Relaxed surfaces of TiAuGa2 (P4/mmm)

Miller indices refer to the conventional cell with roughly a = 4.1 Å, c = 3.9 Å. A slab's termination, or an adsorbate's site, needn't be the most stable one. Unless it was free, the lattice is the bulk crystal's, which may come from another functional.

A (111) slab (4 Au, 8 Ga and 4 Ti atoms), relaxed in r2SCAN:
16
Lattice="5.5944 0 0 2.6384 4.9332 0 0 0 21.6063" pbc="T T F"
Ga 4.359 0.805 7.193
Au 1.519 0.91 7.201
Ga 2.766 3.464 7.193
Ti 5.545 3.322 7.669
Ti 2.947 1.766 9.393
Ga 5.74 1.693 9.749
Ga 4.2 4.263 9.749
Au 7.122 4.268 9.674
Ga 3.128 0.268 11.858
Ga 1.712 2.632 11.858
Au 4.384 2.627 11.932
Ti 0.326 0.195 12.213
Ti 5.962 3.572 13.938
Au 1.755 1.051 14.405
Ga 4.509 1.156 14.414
Ga 3.146 3.431 14.414

A (111) slab with H added as an adsorbate (12 Au, 24 Ga, 1 H and 12 Ti atoms), relaxed in r2SCAN with the first 24 atoms held:
49
Lattice="8.2328 4.9332 0 -0.3175 9.8663 0 0 0 21.6063" pbc="T T F"
Ga 2.766 3.464 5.943
Ga 1.403 5.739 5.943
Ga 6.998 5.739 5.943
Ga -0.19 8.397 5.943
Ga 5.405 8.397 5.943
Ga 4.042 10.672 5.943
Au 1.519 0.91 5.951
Au 4.157 5.843 5.951
Au 6.796 10.776 5.951
Ti -0.05 3.322 6.419
Ti 5.545 3.322 6.419
Ti 2.589 8.256 6.419
Ti 2.947 1.766 8.143
Ti -0.009 6.699 8.143
Ti 5.586 6.699 8.143
Au 1.528 4.268 8.424
Au 7.122 4.268 8.424
Au 4.166 9.201 8.424
Ga 0.145 1.693 8.499
Ga 4.2 4.263 8.499
Ga 2.784 6.627 8.499
Ga 1.244 9.196 8.499
Ga 6.839 9.196 8.499
Ga 5.422 11.56 8.499
Ga 1.721 2.643 10.624
Ga 0.182 5.204 10.614
Ga 5.762 5.217 10.637
Ga 4.354 7.578 10.611
Ga 2.821 10.14 10.613
Ga 6.981 12.516 10.624
Au 1.436 7.563 10.691
Au 7.035 7.566 10.68
Au 4.086 12.492 10.686
Ti 0.338 0.203 10.943
Ti 2.987 5.131 10.933
Ti 5.622 10.063 10.946
Ti 0.343 3.573 12.711
Ti 5.993 3.63 12.737
Ti 3.018 8.517 12.698
Ga 0.209 8.368 13.148
Ga 3.134 3.44 13.156
Au 4.202 6.04 13.219
Ga 1.495 6.065 13.167
Ga 7.345 6.135 13.188
Ga 5.767 8.365 13.179
Au 1.505 10.9 13.186
Au 6.999 10.933 13.158
Ga 4.229 11.04 13.166
H 6.031 5.158 13.893

A (111) slab with H added as an adsorbate (12 Au, 24 Ga, 1 H and 12 Ti atoms), relaxed in r2SCAN with the first 24 atoms held:
49
Lattice="8.2328 4.9332 0 -0.3175 9.8663 0 0 0 21.6063" pbc="T T F"
Ga 2.766 3.464 5.943
Ga 1.403 5.739 5.943
Ga 6.998 5.739 5.943
Ga -0.19 8.397 5.943
Ga 5.405 8.397 5.943
Ga 4.042 10.672 5.943
Au 1.519 0.91 5.951
Au 4.157 5.843 5.951
Au 6.796 10.776 5.951
Ti -0.05 3.322 6.419
Ti 5.545 3.322 6.419
Ti 2.589 8.256 6.419
Ti 2.947 1.766 8.143
Ti -0.009 6.699 8.143
Ti 5.586 6.699 8.143
Au 1.528 4.268 8.424
Au 7.122 4.268 8.424
Au 4.166 9.201 8.424
Ga 0.145 1.693 8.499
Ga 4.2 4.263 8.499
Ga 2.784 6.627 8.499
Ga 1.244 9.196 8.499
Ga 6.839 9.196 8.499
Ga 5.422 11.56 8.499
Ga 0.19 5.182 10.641
Ga 5.746 5.203 10.571
Ga 4.369 7.588 10.622
Ga 2.801 10.147 10.606
Ga 6.989 12.492 10.606
Ga 1.701 2.633 10.667
Au 4.383 2.635 10.678
Au 1.429 7.576 10.692
Au 7.056 7.554 10.729
Ti 0.296 0.192 10.933
Ti 2.986 5.153 10.929
Ti 5.615 10.082 10.929
Ti 6.005 3.631 12.68
Ti 3 8.549 12.694
Ti 0.361 3.569 12.792
Ga 3.207 3.477 13.155
Au 4.314 6.027 13.178
Ga 1.541 6.11 13.172
Ga 7.008 6.123 13.176
Ga 0.201 8.412 13.171
Ga 5.74 8.445 13.182
Au 1.589 10.882 13.235
Au 7.043 10.94 13.165
Ga 4.271 11.078 13.169
H 0.415 1.997 13.896
